Relaxed structures from a DFT study of the I2 stacking fault on (0001) in a random wurtzite Ga0.917In0.083N alloy

They can include metastable forms and reference structures, such as a clean host or a free molecule. Learned potentials proposed many of the starting structures, and made any amorphous part.

The alloy (Ga66In6N72), relaxed in r2SCAN:
144
Lattice="9.6423 -5.567 0 0 11.134 0 1.6071 -0.9278 15.6965" pbc="T T T"
Ga 8.09 -4.589 0.326
Ga 3.225 -1.854 0.328
Ga 9.645 -1.858 0.342
Ga 1.621 0.937 0.322
Ga 4.801 0.897 0.327
Ga 8.044 0.894 0.326
Ga 3.166 3.722 0.329
In 6.41 3.717 0.297
Ga 1.598 6.487 0.322
Ga 0.075 9.276 0.309
Ga 6.42 -1.845 0.365
Ga 4.776 6.515 0.357
N 8.072 -4.501 2.254
N 3.241 -1.865 2.295
N 6.412 -1.83 2.319
N 9.643 -1.836 2.305
N 1.614 0.935 2.287
N 4.801 0.929 2.282
N 8.026 0.927 2.298
N 9.785 3.636 2.252
N 3.185 3.716 2.295
N 1.603 6.465 2.276
N 4.809 6.488 2.318
N 6.307 3.644 2.404
Ga 6.434 -3.698 2.906
Ga 1.655 -0.919 2.929
Ga 4.814 -0.902 2.927
Ga 8.027 -0.93 2.941
Ga 9.656 1.82 2.931
Ga 3.216 1.867 2.934
Ga 1.595 4.639 2.946
Ga 3.183 7.409 2.917
Ga 9.676 -3.676 2.952
Ga 6.405 1.812 2.974
Ga 4.771 4.639 2.976
In 8.071 4.647 2.986
N 9.673 -3.715 4.919
N 1.612 -0.898 4.89
N 8.01 -0.95 4.9
N 4.809 -0.788 4.867
N 9.616 1.841 4.907
N 3.219 1.889 4.9
N 6.439 1.858 4.937
N 1.582 4.628 4.915
N 4.829 4.637 4.927
N 3.073 7.349 4.861
N 6.546 7.331 4.855
N 8.073 4.623 5.103
Ga 8.059 -2.806 5.546
Ga 9.605 -0.021 5.539
Ga 3.205 5.526 5.534
Ga 1.561 8.383 5.516
Ga 9.673 -5.548 5.614
Ga 3.202 0.049 5.552
Ga 6.43 0.014 5.562
Ga 1.62 2.789 5.556
Ga 4.831 2.784 5.566
Ga 8.038 2.759 5.605
Ga 6.442 5.538 5.605
In 4.813 8.341 5.557
N 8 -2.814 7.513
N 9.504 -0.077 7.497
N 3.217 0.029 7.517
N 6.39 -0.022 7.521
N 1.622 2.785 7.516
N 4.84 2.765 7.531
N 3.343 5.491 7.472
N 1.601 8.518 7.461
N 9.651 -5.531 7.573
N 8.039 2.772 7.558
N 6.439 5.56 7.566
N 4.803 8.346 7.684
Ga 9.619 -1.919 8.134
In 1.618 6.512 8.137
Ga 6.429 -1.856 8.204
Ga 3.207 -1.8 8.206
Ga 1.623 0.942 8.187
Ga 4.815 0.926 8.176
Ga 7.966 0.922 8.17
Ga 3.24 3.685 8.176
Ga 6.43 3.7 8.189
Ga 9.627 3.744 8.186
Ga 4.846 6.473 8.217
Ga 8.031 6.491 8.199
N 9.65 -2.01 10.071
N 1.632 0.912 10.14
N 4.795 0.934 10.136
N 7.902 0.997 10.113
N 3.209 3.717 10.144
N 6.409 3.711 10.148
N 3.224 -1.827 10.165
N 6.433 -1.844 10.158
N 9.646 3.692 10.152
N 4.831 6.496 10.163
N 8.031 6.47 10.175
N 1.739 6.57 10.243
Ga 9.673 -5.581 10.763
Ga 4.824 -2.782 10.787
Ga 8.026 -2.794 10.774
Ga 3.222 0.007 10.806
Ga 6.379 0.011 10.796
In 9.627 -0.022 10.806
Ga 1.62 2.751 10.785
Ga 4.807 2.777 10.785
Ga 8.013 2.809 10.805
Ga 3.26 5.561 10.837
Ga 6.407 5.552 10.774
Ga 1.64 8.391 10.834
N 9.781 -5.629 12.703
N 8.043 -2.63 12.714
N 4.786 2.762 12.744
N 6.297 5.506 12.706
N 4.833 -2.787 12.757
N 3.247 -0.002 12.764
N 6.411 0.023 12.754
N 1.599 2.783 12.753
N 8.036 2.793 12.795
N 3.201 5.552 12.791
N 1.646 8.342 12.787
N 9.655 0.013 12.917
Ga 3.243 -1.847 13.411
Ga 6.419 -1.822 13.402
Ga 1.658 0.929 13.398
Ga 4.822 0.935 13.415
Ga 8.019 0.91 13.419
Ga 3.201 3.703 13.412
Ga 6.366 3.701 13.378
Ga 9.698 3.702 13.398
Ga 1.625 6.501 13.441
Ga 4.788 6.495 13.416
In 8.036 6.493 13.397
Ga 9.659 -1.845 13.453
N 8.024 0.778 15.347
N 6.28 3.794 15.319
N 6.427 -1.876 15.37
N 9.646 -1.894 15.408
N 3.261 -1.837 15.369
N 4.829 0.941 15.379
N 1.645 0.955 15.357
N 3.183 3.714 15.372
N 9.783 3.789 15.353
N 1.608 6.494 15.395
N 4.799 6.514 15.382
N 8.027 6.49 15.521

The alloy (Ga66In6N72), relaxed in r2SCAN:
144
Lattice="9.6423 -5.567 0 0 11.134 0 -1.6071 -0.9278 15.6959" pbc="T T T"
Ga 8.084 -4.579 0.335
Ga 3.225 -1.856 0.328
Ga 1.619 0.943 0.313
Ga 4.798 0.887 0.339
Ga 8.038 0.89 0.315
Ga 0.004 3.715 0.343
Ga 3.172 3.72 0.328
In 6.407 3.712 0.302
Ga 1.608 6.491 0.331
Ga 0.074 9.277 0.304
Ga 6.42 -1.845 0.369
Ga 4.786 6.511 0.351
N 0.139 9.206 2.247
N 8.06 -4.479 2.269
N 3.234 -1.87 2.294
N 6.414 -1.828 2.323
N 4.793 0.901 2.303
N 8.013 0.92 2.278
N 1.608 0.951 2.272
N 0.007 3.746 2.304
N 3.198 3.71 2.292
N 1.625 6.478 2.295
N 4.834 6.473 2.304
N 6.303 3.631 2.411
Ga 6.42 -3.682 2.939
Ga 1.65 -0.901 2.906
Ga 8.028 -0.925 2.945
Ga 0.032 1.908 2.95
Ga 3.213 1.863 2.937
Ga 1.616 4.642 2.938
Ga -0.004 7.379 2.9
Ga 3.232 7.405 2.921
Ga 4.806 -0.937 2.952
Ga 6.397 1.797 2.975
Ga 4.774 4.636 2.99
In 8.064 4.656 2.964
N 6.445 -3.717 4.912
N 4.791 -0.947 4.909
N 8.011 -0.944 4.913
N 1.598 -0.777 4.852
N 6.404 1.824 4.942
N 0.01 1.891 4.913
N 3.225 1.879 4.905
N 1.628 4.635 4.895
N 4.833 4.63 4.948
N -0.14 7.347 4.852
N 3.322 7.343 4.863
N 8.044 4.668 5.075
Ga 3.216 0.034 5.549
Ga -0.001 5.518 5.517
Ga 4.839 -2.802 5.552
Ga 8.039 -2.787 5.551
Ga 6.393 -0.033 5.554
Ga 0.007 0.06 5.597
Ga 1.623 2.792 5.561
Ga 4.824 2.783 5.567
Ga 7.992 2.79 5.567
Ga 3.232 5.539 5.574
Ga 6.416 5.583 5.609
In 1.59 8.355 5.553
N 4.784 -2.813 7.517
N 8.048 -2.788 7.513
N 6.294 -0.085 7.507
N 3.179 -0.011 7.511
N 1.632 2.767 7.526
N 4.826 2.787 7.528
N 8.036 2.927 7.504
N 0.138 5.482 7.458
N 3.232 5.557 7.54
N 0.017 0.032 7.551
N 6.413 5.598 7.57
N 1.591 8.349 7.681
Ga 6.404 -1.925 8.139
Ga 8.042 -4.633 8.181
Ga 3.215 -1.847 8.199
Ga 1.61 0.933 8.188
Ga 4.757 0.933 8.156
In 8.056 0.921 8.153
Ga 0.027 3.678 8.169
Ga 3.219 3.704 8.18
Ga 6.413 3.74 8.188
Ga 1.638 6.471 8.202
Ga 4.808 6.492 8.203
Ga -0.004 9.33 8.221
N 8.055 -4.657 10.137
N 6.434 -2.011 10.075
N 1.583 0.937 10.144
N 4.687 1.003 10.102
N -0.006 3.715 10.14
N 3.195 3.712 10.141
N 3.218 -1.84 10.153
N 6.429 3.691 10.153
N 1.617 6.494 10.153
N 4.812 6.471 10.177
N 0.01 9.306 10.177
N 8.167 0.997 10.256
Ga 4.808 -2.793 10.773
Ga 8.048 -2.818 10.784
Ga 0.007 0.009 10.806
Ga 3.167 0.013 10.794
In 6.407 -0.021 10.808
Ga 1.594 2.78 10.785
Ga 4.797 2.811 10.805
Ga 8.066 2.822 10.837
Ga 0.049 5.558 10.838
Ga 3.19 5.551 10.772
Ga 6.455 5.553 10.763
Ga 1.612 8.351 10.786
N 4.828 -2.629 12.711
N 1.572 2.763 12.743
N 3.083 5.506 12.704
N 6.566 5.505 12.702
N 8.029 -2.783 12.752
N 0.032 0 12.765
N 3.198 0.022 12.751
N 4.822 2.792 12.794
N 8.072 2.775 12.791
N -0.01 5.552 12.793
N 1.621 8.346 12.757
N 6.44 0.013 12.92
Ga 8.084 -4.637 13.398
Ga 3.205 -1.822 13.403
Ga 6.444 -1.847 13.449
Ga 1.61 0.935 13.413
Ga 4.802 0.91 13.421
Ga 8.055 0.933 13.442
Ga -0.011 3.704 13.416
Ga 3.153 3.7 13.376
Ga 6.482 3.703 13.402
Ga 1.575 6.495 13.417
In 4.822 6.495 13.393
Ga 0.029 9.287 13.409
N 4.802 0.775 15.349
N 3.069 3.792 15.314
N 8.068 -4.609 15.358
N 3.213 -1.878 15.37
N 6.43 -1.897 15.402
N 0.047 -1.835 15.367
N 1.619 0.939 15.378
N 8.039 0.924 15.398
N -0.027 3.717 15.377
N 6.564 3.794 15.36
N 1.59 6.512 15.382
N 4.814 6.495 15.514

The alloy (Ga66In6N72), relaxed in r2SCAN:
144
Lattice="9.6423 -5.567 0 0 11.134 0 0 1.8557 15.6956" pbc="T T T"
Ga 8.084 -4.588 0.34
Ga 1.618 0.933 0.322
Ga 4.8 0.886 0.336
Ga 8.046 0.892 0.325
Ga 0.007 3.715 0.34
Ga 3.169 3.729 0.319
In 6.405 3.714 0.304
Ga 1.606 6.495 0.333
Ga 0.066 9.272 0.294
Ga 3.226 9.278 0.328
Ga 6.431 -1.848 0.359
Ga 4.782 6.516 0.359
N 0.117 9.195 2.227
N 6.441 -1.836 2.305
N 1.607 0.927 2.29
N 4.792 0.898 2.299
N 8.027 0.926 2.297
N 0.015 3.741 2.3
N 3.188 3.73 2.276
N 1.624 6.485 2.296
N 4.824 6.488 2.317
N 8.06 6.634 2.276
N 3.24 9.269 2.295
N 6.291 3.633 2.414
Ga 4.838 -0.949 2.93
Ga 8.044 -0.926 2.948
Ga 0.031 1.902 2.943
Ga 3.209 1.883 2.905
Ga 1.609 4.653 2.945
Ga 0.012 7.39 2.928
Ga 3.22 7.42 2.938
Ga 6.427 7.45 2.939
Ga 1.628 10.191 2.905
Ga 6.393 1.796 2.969
Ga 4.764 4.646 2.988
In 8.058 4.637 2.988
N 3.207 2.005 4.849
N 4.934 -1.014 4.871
N 8.057 -0.934 4.914
N 6.401 1.82 4.927
N 9.614 1.843 4.905
N 0.011 1.883 4.9
N 1.607 4.676 4.909
N 4.815 4.668 4.946
N 3.229 7.419 4.894
N 6.454 7.403 4.911
N 1.473 10.139 4.854
N 8.02 4.626 5.111
Ga 1.603 8.308 5.513
Ga 8.041 -2.781 5.561
In 3.208 0.006 5.559
Ga 6.451 -0.031 5.565
Ga 7.998 2.739 5.587
Ga 1.599 2.835 5.553
Ga 4.823 2.812 5.555
Ga 0.001 5.568 5.554
Ga 3.21 5.579 5.574
Ga 6.413 5.579 5.607
Ga 9.626 5.612 5.57
Ga 4.848 8.31 5.559
N 8.029 -2.761 7.533
N 6.394 -0.037 7.526
N 7.898 2.69 7.536
N 1.615 2.811 7.517
N 4.783 2.769 7.517
N 0.009 5.564 7.514
N 3.225 5.554 7.536
N 1.739 8.271 7.456
N 4.84 8.334 7.53
N 0.016 11.309 7.503
N 6.419 5.58 7.559
N 3.203 -0.001 7.685
In 0.017 9.293 8.14
Ga 6.422 -1.87 8.189
Ga 4.827 0.933 8.205
Ga 8.01 0.852 8.153
Ga 1.615 0.989 8.226
Ga 0.006 3.715 8.168
Ga 3.207 3.714 8.177
Ga 6.358 3.717 8.166
Ga 1.624 6.469 8.174
Ga 4.813 6.49 8.193
Ga 8.02 6.528 8.187
Ga 3.247 9.254 8.197
N 8.042 0.769 10.085
N 0.021 3.692 10.127
N 3.186 3.72 10.137
N 6.291 3.787 10.11
N 1.598 6.501 10.143
N 4.797 6.498 10.15
N 3.226 9.279 10.148
N 6.422 -1.884 10.167
N 4.828 0.943 10.158
N 1.622 0.96 10.179
N 8.038 6.477 10.152
N 0.133 9.354 10.246
Ga 8.065 -2.797 10.762
Ga 3.221 0 10.786
Ga 6.416 -0.014 10.774
Ga 1.613 2.795 10.808
Ga 4.771 2.798 10.796
In 8.017 2.765 10.802
Ga 0.013 5.529 10.786
Ga 3.197 5.562 10.786
Ga 6.403 5.596 10.805
Ga 1.655 8.345 10.833
Ga 4.798 8.337 10.772
Ga 0.032 11.176 10.834
N 8.175 -2.845 12.7
N 6.436 0.151 12.713
N 3.179 5.546 12.745
N 4.69 8.291 12.703
N 3.228 -0.005 12.756
N 9.637 -0.003 12.753
N 1.638 2.784 12.767
N 4.803 2.806 12.755
N 6.428 5.576 12.794
N 1.597 8.337 12.787
N 0.037 11.125 12.788
N 8.046 2.797 12.915
In 6.43 -1.86 13.396
Ga 1.636 0.936 13.408
Ga 8.053 0.938 13.446
Ga 4.813 0.96 13.402
Ga 0.049 3.711 13.403
Ga 3.215 3.718 13.418
Ga 6.411 3.693 13.422
Ga 1.595 6.49 13.411
Ga 4.761 6.486 13.375
Ga 8.087 6.486 13.398
Ga 0.019 9.282 13.438
Ga 3.182 9.278 13.417
N 4.677 6.581 15.314
N 1.652 0.944 15.367
N 4.824 0.902 15.37
N 8.043 0.891 15.4
N 6.414 3.558 15.353
N 0.034 3.737 15.365
N 3.223 3.722 15.384
N 1.578 6.505 15.371
N 8.168 6.575 15.353
N 0.004 9.272 15.391
N 3.197 9.297 15.382
N 6.423 -1.862 15.516

The alloy (Ga66In6N72), relaxed in r2SCAN:
144
Lattice="9.6423 -5.567 0 0 11.134 0 -1.6071 0.9278 15.6958" pbc="T T T"
Ga 8.083 -4.586 0.332
Ga 3.229 -1.856 0.337
Ga 1.617 0.941 0.317
Ga 4.8 0.894 0.329
Ga 8.047 0.895 0.325
Ga 0.005 3.71 0.334
Ga 3.165 3.719 0.326
In 6.406 3.716 0.296
Ga 1.603 6.488 0.324
Ga 0.07 9.274 0.298
Ga 6.426 -1.847 0.358
Ga 4.782 6.514 0.351
N 0.13 9.203 2.235
N 8.052 -4.494 2.269
N 3.247 -1.867 2.315
N 6.43 -1.833 2.306
N 1.603 0.944 2.277
N 4.799 0.917 2.288
N 8.033 0.931 2.299
N 0.008 3.731 2.291
N 3.18 3.705 2.29
N 1.618 6.468 2.283
N 4.822 6.479 2.305
N 6.295 3.641 2.403
Ga 6.416 -3.685 2.935
Ga 1.637 -0.912 2.898
Ga 4.844 -0.914 2.934
Ga 8.043 -0.93 2.933
Ga 3.21 1.856 2.936
Ga 1.597 4.636 2.944
Ga 0.027 7.394 2.929
Ga 3.211 7.393 2.927
Ga 6.402 1.811 2.97
Ga 0.019 1.898 2.953
Ga 4.755 4.635 2.974
In 8.059 4.646 2.978
N 1.501 -0.839 4.831
N 4.954 -0.853 4.873
N 8.057 -0.945 4.886
N -0.02 1.868 4.918
N 3.215 1.856 4.904
N 6.443 1.86 4.932
N 1.584 4.619 4.906
N 4.788 4.626 4.921
N 3.205 7.279 4.87
N 0.004 7.428 4.903
N 6.421 7.407 4.907
N 8.013 4.639 5.097
Ga 6.466 -1.869 5.538
Ga 8.042 0.899 5.519
Ga 1.589 0.962 5.548
Ga 8.029 -4.624 5.603
In 3.219 -1.852 5.563
Ga 4.837 0.957 5.563
Ga -0.007 3.708 5.558
Ga 3.186 3.71 5.551
Ga 6.378 3.711 5.564
Ga 1.586 6.46 5.557
Ga 4.825 6.463 5.563
Ga 0.014 9.29 5.556
N 6.426 -1.908 7.5
N 8.035 0.78 7.463
N 1.627 0.95 7.517
N 4.818 0.935 7.532
N -0.005 3.693 7.522
N 3.16 3.727 7.504
N 6.278 3.772 7.506
N 1.595 6.501 7.528
N 4.801 6.505 7.534
N 0.165 9.356 7.484
N 8.035 6.492 7.562
N 3.252 -1.846 7.689
Ga 6.414 -0.064 8.121
In 8.053 2.795 8.131
Ga 8.04 -2.789 8.178
Ga 0.035 0.033 8.177
Ga 3.215 0.025 8.207
Ga 1.591 2.789 8.169
Ga 4.74 2.803 8.159
Ga 0.006 5.534 8.172
Ga 3.2 5.567 8.166
Ga 6.402 5.584 8.184
Ga 1.643 8.348 8.213
Ga 4.845 8.333 8.219
N 8.056 -2.802 10.134
N 6.434 -0.149 10.062
N 0.027 0.019 10.145
N 1.578 2.794 10.13
N 4.681 2.86 10.105
N -0.009 5.572 10.141
N 3.193 5.57 10.132
N 3.209 0.023 10.16
N 8.167 2.854 10.24
N 6.434 5.546 10.151
N 4.833 8.318 10.191
N 1.616 8.356 10.161
Ga 6.467 -3.733 10.776
Ga 8.044 -0.962 10.782
Ga 1.615 -0.927 10.8
Ga 4.809 -0.935 10.767
In 6.406 1.84 10.8
Ga 0.009 1.857 10.794
Ga 3.161 1.875 10.798
Ga 1.591 4.637 10.78
Ga 4.796 4.67 10.803
Ga 8.076 4.678 10.823
Ga 0.046 7.416 10.835
Ga 3.194 7.409 10.77
N 6.57 -3.776 12.709
N 4.828 -0.771 12.708
N 1.571 4.618 12.739
N 3.082 7.362 12.702
N 1.62 -0.931 12.764
N 8.026 -0.928 12.75
N 0.032 1.851 12.756
N 3.197 1.88 12.755
N 8.077 4.632 12.781
N 4.821 4.65 12.793
N -0.011 7.409 12.789
N 6.44 1.871 12.912
In 4.823 -2.784 13.387
Ga 8.086 -2.784 13.396
Ga 0.029 0.008 13.413
Ga 3.206 0.036 13.404
Ga 6.444 0.013 13.446
Ga 1.607 2.791 13.41
Ga 4.805 2.767 13.419
Ga 8.054 2.789 13.435
Ga -0.013 5.56 13.409
Ga 3.151 5.557 13.375
Ga 6.484 5.556 13.398
Ga 1.574 8.35 13.418
N 4.81 2.632 15.349
N 3.064 5.648 15.315
N 8.068 -2.758 15.355
N 0.049 0.018 15.372
N 3.214 -0.022 15.372
N 6.434 -0.035 15.4
N 1.615 2.794 15.374
N 8.039 2.78 15.39
N -0.029 5.571 15.368
N 6.565 5.647 15.353
N 1.588 8.37 15.384
N 4.814 8.346 15.509

The alloy (Ga66In6N72), relaxed in r2SCAN:
144
Lattice="9.6423 -5.567 0 0 11.134 0 0 -1.8557 15.698" pbc="T T T"
Ga 8.081 -4.587 0.33
Ga 3.228 -1.853 0.336
Ga 1.618 0.936 0.315
Ga 4.798 0.894 0.328
Ga 8.047 0.896 0.325
Ga 0.005 3.711 0.337
Ga 3.168 3.72 0.324
In 6.406 3.718 0.29
Ga 1.604 6.488 0.327
Ga 0.07 9.274 0.294
Ga 6.429 -1.845 0.358
Ga 4.786 6.511 0.35
N 0.128 9.2 2.23
N 8.049 -4.499 2.265
N 3.244 -1.861 2.314
N 6.434 -1.828 2.308
N 1.603 0.933 2.277
N 4.794 0.918 2.284
N 8.031 0.935 2.298
N 0.007 3.733 2.297
N 3.186 3.706 2.291
N 1.62 6.469 2.285
N 4.833 6.473 2.304
N 6.294 3.644 2.393
Ga 6.421 -3.679 2.935
Ga 1.627 -0.922 2.914
Ga 4.844 -0.913 2.932
Ga 8.043 -0.92 2.944
Ga 0.018 1.889 2.937
Ga 3.204 1.856 2.933
Ga 1.604 4.634 2.944
Ga 0.025 7.394 2.929
Ga 3.225 7.396 2.908
Ga 6.394 1.817 2.96
Ga 4.763 4.632 2.988
In 8.058 4.639 2.977
N 3.24 7.285 4.837
N 6.433 -3.707 4.909
N 9.619 -3.717 4.891
N 1.472 -0.865 4.859
N 8.062 -0.918 4.908
N 4.95 -0.849 4.87
N 3.195 1.854 4.9
N 6.418 1.871 4.911
N 1.597 4.617 4.909
N 4.806 4.618 4.947
N 0.004 7.42 4.904
N 8.01 4.629 5.09
Ga 9.641 -1.882 5.524
Ga 1.575 0.947 5.547
Ga 8.013 0.943 5.523
Ga 4.818 0.962 5.548
Ga 1.624 6.476 5.51
Ga 8.029 -4.635 5.585
In 3.218 -1.857 5.557
Ga 6.469 -1.845 5.551
Ga 3.196 3.703 5.568
Ga 6.397 3.697 5.602
Ga 9.622 3.693 5.603
Ga 4.846 6.468 5.559
N 1.754 6.586 7.45
N 8.031 -4.679 7.534
N 9.639 -2.002 7.468
N 6.437 -1.849 7.525
N 1.602 0.905 7.515
N 4.767 0.948 7.505
N 7.902 0.997 7.469
N 3.195 3.715 7.534
N 4.858 6.507 7.529
N 6.391 3.712 7.566
N 0.01 9.25 7.563
N 3.239 -1.834 7.68
Ga 8.026 -2.841 8.143
Ga 6.358 0.024 8.138
In 0.019 5.58 8.128
Ga 4.847 -2.784 8.205
Ga 0.004 -0.017 8.171
Ga 3.2 0.023 8.205
Ga 1.609 2.749 8.173
Ga 4.794 2.782 8.185
Ga 8.004 2.798 8.184
Ga 3.255 5.582 8.157
Ga 6.431 5.557 8.191
Ga 1.633 8.369 8.222
N 8.045 -2.926 10.078
N 0.021 -0.021 10.13
N 6.291 0.078 10.089
N 1.598 2.791 10.143
N 4.792 2.787 10.145
N 3.228 5.584 10.12
N 4.831 -2.778 10.16
N 3.184 0.023 10.159
N 8.036 2.76 10.151
N 6.428 5.543 10.17
N 0.131 5.642 10.236
N 1.626 8.362 10.178
Ga 6.424 -3.722 10.777
Ga 1.614 -0.926 10.804
Ga 4.772 -0.914 10.789
In 8.014 -0.937 10.803
Ga 0.012 1.82 10.785
Ga 3.193 1.86 10.799
Ga 6.397 1.886 10.803
Ga 1.66 4.64 10.82
Ga 4.796 4.632 10.76
Ga 8.065 4.621 10.764
Ga 3.227 7.422 10.8
Ga 0.032 7.46 10.836
N 6.439 -3.558 12.715
N 4.806 -0.907 12.749
N 4.686 4.581 12.694
N 8.174 4.576 12.701
N 9.636 -3.714 12.753
N 1.638 -0.933 12.764
N 3.176 1.837 12.751
N 6.426 1.864 12.792
N 1.6 4.627 12.781
N 0.039 7.412 12.788
N 3.23 7.417 12.764
N 8.048 -0.913 12.915
Ga 8.054 -2.771 13.449
Ga 4.815 -2.75 13.405
Ga 0.049 -0.001 13.399
Ga 3.215 0.006 13.411
Ga 6.411 -0.018 13.42
Ga 1.594 2.779 13.412
Ga 4.758 2.776 13.373
Ga 8.089 2.773 13.396
Ga 0.021 5.57 13.437
Ga 3.182 5.566 13.421
In 6.428 5.564 13.389
Ga 1.637 8.356 13.412
N 6.416 -0.152 15.349
N 4.671 2.867 15.311
N 8.172 2.864 15.35
N 1.655 -2.767 15.37
N 4.822 -2.805 15.373
N 8.043 -2.818 15.403
N 0.032 0.025 15.36
N 3.221 0.01 15.375
N 1.578 2.789 15.373
N 0.006 5.562 15.391
N 3.197 5.586 15.388
N 6.421 5.565 15.509

The alloy (Ga66In6N72), relaxed in r2SCAN:
144
Lattice="9.6423 -5.567 0 0 11.134 0 1.6071 0.9278 15.6965" pbc="T T T"
Ga 8.08 -4.582 0.331
Ga 9.645 -1.857 0.335
Ga 1.617 0.939 0.318
Ga 4.8 0.895 0.329
Ga 8.047 0.895 0.322
Ga 3.168 3.717 0.324
In 6.404 3.715 0.291
Ga 1.603 6.487 0.325
Ga 0.07 9.273 0.295
Ga 3.228 9.28 0.343
Ga 6.43 -1.846 0.359
Ga 4.785 6.513 0.353
N 9.766 3.634 2.232
N 6.438 -1.828 2.306
N 9.645 -1.837 2.293
N 1.601 0.938 2.281
N 4.8 0.922 2.285
N 8.033 0.933 2.296
N 3.186 3.699 2.288
N 1.616 6.463 2.284
N 4.827 6.476 2.309
N 8.047 6.647 2.265
N 3.245 9.271 2.326
N 6.291 3.638 2.396
Ga 4.854 -0.907 2.924
Ga 8.046 -0.919 2.947
Ga 9.666 1.826 2.929
Ga 3.209 1.851 2.939
Ga 1.601 4.623 2.933
Ga 3.213 7.388 2.919
Ga 6.415 7.458 2.941
Ga 1.622 10.217 2.91
Ga 9.658 -3.672 2.95
Ga 6.404 1.812 2.972
Ga 4.758 4.63 2.982
In 8.05 4.651 2.961
N 9.617 -3.708 4.912
N 8.069 -0.917 4.91
N 4.975 -0.837 4.856
N 3.209 1.838 4.91
N 6.446 1.867 4.931
N 9.648 1.86 4.904
N 1.595 4.585 4.887
N 4.793 4.619 4.936
N 3.206 7.271 4.861
N 6.415 7.433 4.916
N 1.465 10.275 4.855
N 7.985 4.662 5.068
Ga 9.639 -1.873 5.548
Ga 1.59 6.424 5.514
In 3.235 9.292 5.5
Ga 6.478 -1.841 5.557
Ga 1.576 0.947 5.556
Ga 8.044 0.933 5.556
Ga 4.844 0.96 5.565
Ga 3.196 3.691 5.561
Ga 6.389 3.708 5.582
Ga 9.589 3.718 5.566
Ga 4.826 6.464 5.562
Ga 8.017 6.521 5.601
N 9.638 -1.908 7.505
N 6.468 -1.843 7.527
N 1.605 0.911 7.528
N 8.043 0.934 7.526
N 4.838 0.954 7.528
N 3.206 3.685 7.523
N 6.371 3.724 7.533
N 9.522 3.766 7.506
N 1.606 6.34 7.46
N 4.815 6.504 7.531
N 8.014 6.516 7.561
N 3.365 9.368 7.605
Ga 9.629 -0.067 8.126
Ga 8.041 -2.784 8.196
Ga 6.431 0.01 8.165
Ga 3.244 0.052 8.207
Ga 1.606 2.768 8.166
Ga 4.802 2.788 8.183
Ga 7.964 2.801 8.154
Ga 3.225 5.531 8.166
Ga 6.415 5.566 8.18
Ga 9.618 5.583 8.181
In 1.623 8.338 8.175
Ga 4.884 8.358 8.195
N 9.648 -0.148 10.064
N 6.422 0.011 10.129
N 1.624 2.763 10.126
N 4.788 2.794 10.141
N 7.899 2.857 10.102
N 9.648 5.546 10.149
N 3.208 5.573 10.138
N 6.408 5.57 10.142
N 4.848 8.359 10.149
N 8.036 -2.805 10.172
N 3.236 0.031 10.168
N 1.737 8.417 10.276
Ga 9.673 -3.728 10.764
Ga 4.83 -0.925 10.795
Ga 8.02 -0.933 10.761
In 9.616 1.834 10.813
Ga 3.217 1.865 10.807
Ga 6.375 1.866 10.784
Ga 1.618 4.604 10.778
Ga 4.806 4.636 10.785
Ga 8.011 4.667 10.804
Ga 3.274 7.418 10.834
Ga 6.413 7.409 10.773
Ga 1.646 10.248 10.833
N 9.782 -3.773 12.701
N 8.042 -0.769 12.703
N 6.412 1.876 12.746
N 1.601 4.639 12.748
N 4.787 4.619 12.742
N 6.3 7.364 12.704
N 4.837 -0.931 12.762
N 3.245 1.854 12.765
N 8.037 4.649 12.793
N 3.211 7.409 12.791
N 1.649 10.201 12.789
N 9.655 1.87 12.921
In 8.039 -2.78 13.388
Ga 3.246 0.009 13.414
Ga 6.421 0.035 13.405
Ga 9.66 0.012 13.446
Ga 1.656 2.785 13.397
Ga 4.823 2.79 13.409
Ga 8.018 2.765 13.418
Ga 3.203 5.56 13.41
Ga 6.367 5.558 13.374
Ga 9.698 5.559 13.398
Ga 1.63 8.356 13.434
Ga 4.793 8.352 13.422
N 8.023 2.631 15.347
N 6.277 5.65 15.313
N 3.264 0.017 15.374
N 6.429 -0.022 15.375
N 9.649 -0.036 15.399
N 1.639 2.809 15.357
N 4.829 2.792 15.373
N 3.185 5.569 15.371
N 9.778 5.649 15.353
N 1.613 8.346 15.39
N 4.803 8.371 15.39
N 8.027 -2.785 15.508
